Relaxed surfaces of BaCO3 (P-62m)

Miller indices refer to the conventional cell with roughly a = 7.1 Å, c = 4.8 Å. A slab's termination, or an adsorbate's site, needn't be the most stable one. Unless it was free, the lattice is the bulk crystal's, which may come from another functional.

A (21-31) slab (15 Ba, 15 C and 45 O atoms), relaxed in r2SCAN with the first 34 atoms held:
75
Lattice="8.713 0 0 2.951 11.9838 0 0 0 28.5563" pbc="T T F"
O 2.601 1.07 12.086
O 4.644 4.941 12.123
Ba 1.925 5.228 12.102
O 3.07 9.451 12.21
O 7.674 2.09 12.696
Ba 4.919 2.313 12.83
C 8.892 2.547 12.97
O 5.965 6.536 13.077
C 5.026 5.604 13.211
C 2.103 0.675 13.437
O 4.672 11.387 13.368
Ba 10.666 11.504 13.631
O 0.892 1.491 13.749
O 8.994 3.685 13.65
O 3.815 6.265 13.782
O 5.524 4.601 14.198
O 7.567 8.471 14.235
Ba 4.848 8.759 14.213
O 3.042 0.998 14.321
O 1.884 5.621 14.808
Ba 7.842 5.844 14.941
C 3.102 6.078 15.081
O 8.888 10.066 15.189
C 7.949 9.135 15.323
O 4.644 2.934 15.479
C 5.026 4.206 15.549
Ba 1.925 3.051 15.742
O 3.204 7.216 15.762
O 3.815 5.022 15.861
O 6.738 9.796 15.894
O 7.539 0.018 16.346
Ba 4.82 0.305 16.325
O 8.447 8.131 16.31
O 5.965 4.529 16.433
O 10.676 9.728 7.731
O 3.994 10.58 8.179
C 2.766 10.434 8.42
Ba 9.048 9.091 9.508
O 10.971 11.018 9.531
O 5.215 1.105 9.992
O 1.689 1.448 10.021
Ba 7.789 1.598 9.988
O 7.547 10.963 10.343
Ba 4.937 10.89 10.558
C 5.238 0.049 10.694
O 2.976 3.053 11.005
O 2.164 7.747 11.032
C 2.125 2.103 11.057
O 0.806 2.753 11.699
O 5.943 0.05 11.789
C 10.742 8.78 11.802
O 9.59 9.211 12.105
C 8.339 0.948 16.751
O 7.929 2.172 16.798
Ba 10.707 9.237 16.938
O 0.829 0.698 17.11
O 4.886 9.622 17.184
C 6.241 9.637 17.243
O 7.698 6.444 17.711
C 7.959 7.733 17.667
Ba 4.732 6.732 17.816
O 6.604 8.369 17.759
O 6.765 10.616 18.053
Ba 6.471 3.236 18.419
O 8.795 8.268 18.55
O 4.035 1.924 18.722
Ba 4.597 11.399 19.114
O 5.828 0.757 19.332
C 4.556 1.026 19.493
O 11.033 10.141 19.519
O 3.4 8.185 19.571
C 2.542 8.959 20.128
Ba 8.491 10.112 20.197
O 3.871 0.383 20.361
O 10.599 8.704 21.167

A (10-11) slab (18 Ba, 18 C and 54 O atoms), relaxed in r2SCAN with the first 34 atoms held:
90
Lattice="7.1027 0 0 0 15.9127 0 0 0 27.5046" pbc="T T F"
O 1.398 1.6 11.802
C 5.53 1.6 11.802
C 1.978 9.557 11.802
O 4.95 9.557 11.802
O 4.68 7.322 12.16
O 1.129 15.279 12.16
Ba 5.878 4.841 12.407
Ba 2.327 12.797 12.407
O 6.404 0.664 12.57
O 2.852 8.621 12.57
C 0.786 0.547 12.665
O 4.845 2.324 12.683
C 4.338 8.504 12.665
O 1.294 10.28 12.683
O 1.129 5.59 13.582
O 4.68 13.546 13.582
Ba 2.449 3.201 13.752
Ba 6 11.157 13.752
O 1.129 0.812 13.923
O 4.68 8.768 13.923
O 4.845 4.078 14.822
C 0.786 5.854 14.839
O 1.294 12.035 14.822
C 4.338 13.811 14.839
O 6.404 5.738 14.935
O 2.852 13.694 14.935
Ba 5.878 1.561 15.098
Ba 2.327 9.518 15.098
O 1.129 7.036 15.344
O 4.68 14.992 15.344
O 1.398 4.801 15.703
C 5.53 4.801 15.703
C 1.978 12.758 15.703
O 4.95 12.758 15.703
O 0.109 13.481 7.208
O 4.686 5.013 7.606
O 6.385 15.566 7.702
O 4.466 0.739 7.833
C 0.041 14.313 8.063
C 5.11 15.606 8.135
Ba 5.877 2.912 8.472
Ba 2.399 8.871 8.459
C 4.489 5.638 8.682
O 4.052 6.854 8.717
O 4.661 14.655 8.829
O 1.043 7.057 9.016
O 0.537 14.417 9.225
O 4.576 10.223 9.63
O 1.087 2.422 9.669
Ba 2.499 0.31 9.764
O 4.757 5.059 9.841
Ba 6.094 8.057 9.949
O 4.844 0.875 10.923
C 0.777 2.663 10.935
O 1.321 8.857 10.917
C 4.3 10.582 10.853
Ba 2.307 6.288 10.997
O 6.393 2.543 11.059
O 2.838 10.551 11.07
Ba 5.817 14.306 11.22
O 4.711 11.795 11.308
O 1.126 3.829 11.443
O 4.677 10.529 16.062
O 1.159 2.564 16.197
Ba 2.265 0.052 16.285
O 6.389 3.807 16.435
O 2.842 11.815 16.445
Ba 5.858 8.071 16.508
O 4.873 5.501 16.588
C 4.328 11.695 16.569
O 1.292 13.483 16.582
C 0.749 3.776 16.652
Ba 2.542 6.301 17.555
O 1.206 9.299 17.663
Ba 6.051 14.049 17.741
O 4.638 11.937 17.835
O 1.024 4.136 17.875
O 4.088 15.854 18.28
O 4.594 7.302 18.489
O 1.109 15.616 18.676
O 0.5 7.505 18.787
C 0.938 8.72 18.823
Ba 5.951 5.487 19.046
Ba 2.325 11.446 19.032
C 3.592 0.045 19.442
C 1.559 14.665 19.37
O 0.915 13.62 19.671
O 2.834 14.705 19.803
O 1.134 9.345 19.899
O 3.661 0.878 20.296

A (20-21) slab (12 Ba, 12 C and 36 O atoms), relaxed in r2SCAN with the first 23 atoms held:
60
Lattice="7.1027 0 0 3.5513 11.8198 0 0 0 28.2044" pbc="T T F"
O 4.845 1.181 12.196
Ba 5.878 5.413 12.291
O 4.68 9.621 12.426
O 1.398 2.155 12.789
C 5.53 2.155 12.789
O 8.232 6.508 13.153
Ba 9.429 10.716 13.287
O 4.845 3.128 13.382
O 6.404 1.524 13.823
O 1.129 0.164 13.865
C 0.786 1.446 13.952
Ba 2.449 4.309 14.102
C 7.889 7.173 14.252
O 8.232 8.455 14.339
O 6.404 7.094 14.381
O 4.845 5.491 14.822
Ba 5.878 9.722 14.917
O 1.129 2.111 15.052
C 5.53 6.464 15.415
O 8.501 6.464 15.415
O 8.232 10.817 15.779
Ba 5.878 3.206 15.913
O 4.845 7.437 16.009
O 5.157 10.919 6.938
O 0.378 0.904 7.455
C 4.573 11.691 7.771
Ba 5.881 9.168 8.485
O 8.47 8.886 9.023
O 4.623 11.332 9.073
O 7.734 10.986 9.218
Ba 6.108 1.181 9.598
C 8.508 10.042 9.608
O 1.165 2.254 10.533
O 9.293 10.221 10.617
O 4.735 7.775 11.112
Ba 9.201 7.624 11.23
O 6.526 9.087 11.295
Ba 2.483 0.225 11.472
C 7.919 2.897 11.635
C 5.313 8.828 11.636
O 6.378 2.782 11.731
O 8.19 4.187 11.731
C 4.173 0.034 16.395
O 8.159 4.41 16.385
O 2.913 0.079 16.517
O 6.346 5.832 16.455
C 7.864 5.646 16.621
O 4.163 10.273 16.82
O 4.921 0.938 16.928
Ba 9.328 8.529 17.023
O 8.192 6.239 17.714
C 4.282 10.283 18.111
O 7.333 9.624 18.532
Ba 5.915 7.311 18.738
O 4.137 9.138 18.728
O 4.48 11.345 18.769
Ba 3.193 0.394 19.095
C 7.675 9.434 19.827
O 7.767 8.231 20.221
O 7.834 10.459 20.55

A (30-31) slab (18 Ba, 18 C and 54 O atoms), relaxed in r2SCAN with the first 34 atoms held:
90
Lattice="7.1027 0 0 3.5513 16.3416 0 0 0 27.0574" pbc="T T F"
O 8.232 8.805 11.439
C 7.889 7.526 11.559
O 6.404 7.469 11.699
Ba 5.878 10.149 11.806
Ba 2.449 4.675 11.871
Ba 9.429 15.543 11.937
O 6.404 1.882 12.043
C 0.786 1.825 12.183
O 1.129 0.546 12.304
O 4.845 5.957 12.392
O 8.232 11.368 12.48
C 5.53 7.013 12.821
O 8.501 7.013 12.821
O 1.129 2.658 13.162
O 4.845 8.069 13.25
O 8.232 13.481 13.338
C 7.889 12.201 13.459
O 6.404 12.144 13.599
Ba 5.878 14.825 13.705
Ba 5.878 3.877 13.836
Ba 2.449 9.351 13.771
O 6.404 6.557 13.943
C 7.889 6.5 14.083
O 8.232 5.221 14.203
O 4.845 10.632 14.292
O 8.232 16.044 14.38
C 5.53 11.689 14.721
O 8.501 11.689 14.721
O 8.232 7.333 15.062
O 4.845 12.745 15.15
O 4.68 1.814 15.238
C 4.338 0.535 15.358
O 2.852 0.478 15.498
Ba 2.327 3.158 15.605
O 9.949 13.256 6.955
O 7.935 14.203 7.221
C 8.72 13.166 7.304
Ba 5.57 12.699 7.585
O 8.223 12.06 7.773
Ba 9.919 15.87 8.131
Ba 1.876 6.258 8.273
O 2.656 8.732 8.366
O 0.876 1.651 8.788
O 4.214 7.194 8.804
C 3.788 8.45 8.906
O 4.896 14.634 8.917
O 1.228 3.905 9.156
O 4.468 9.327 9.522
C 0.728 2.706 9.578
O 6.45 2.989 9.894
O 4.674 12.512 9.902
O 10.005 13.976 9.923
Ba 9.449 11.284 10.023
Ba 5.779 5.483 10.119
C 4.307 13.859 10.059
Ba 2.571 0.226 10.177
O 5.22 1.046 10.189
O 8.199 6.665 10.549
C 5.595 2.21 10.779
O 1.39 2.428 10.901
O 4.636 3.051 11.147
O 4.755 14.421 11.201
O 4.1 5.091 15.109
Ba 5.861 8.515 15.775
O 6.371 11.209 15.835
C 7.849 11.167 15.993
Ba 9.649 14.01 16.023
C 3.746 5.765 16.145
O 8.21 9.895 16.122
O 3.801 7.05 16.169
O 8.33 16.306 16.56
C 2.256 0.17 16.695
O 5.231 15.382 16.699
O 7.479 4.574 16.932
O 8.176 12.019 16.944
O 3.236 5.133 17.142
O 2.26 1.052 17.57
Ba 1.569 6.949 17.613
C 6.472 4.922 17.688
O 6.248 6.209 17.805
Ba 6.419 13.477 18.166
O 5.787 4.057 18.302
Ba 4.929 1.598 18.448
O 3.79 11.769 18.4
O 8.963 13.911 18.614
C 2.806 11.479 18.957
C 8.805 15.087 19.168
O 9.784 15.875 19.322
O 7.594 15.44 19.469
O 9.016 11.09 19.584
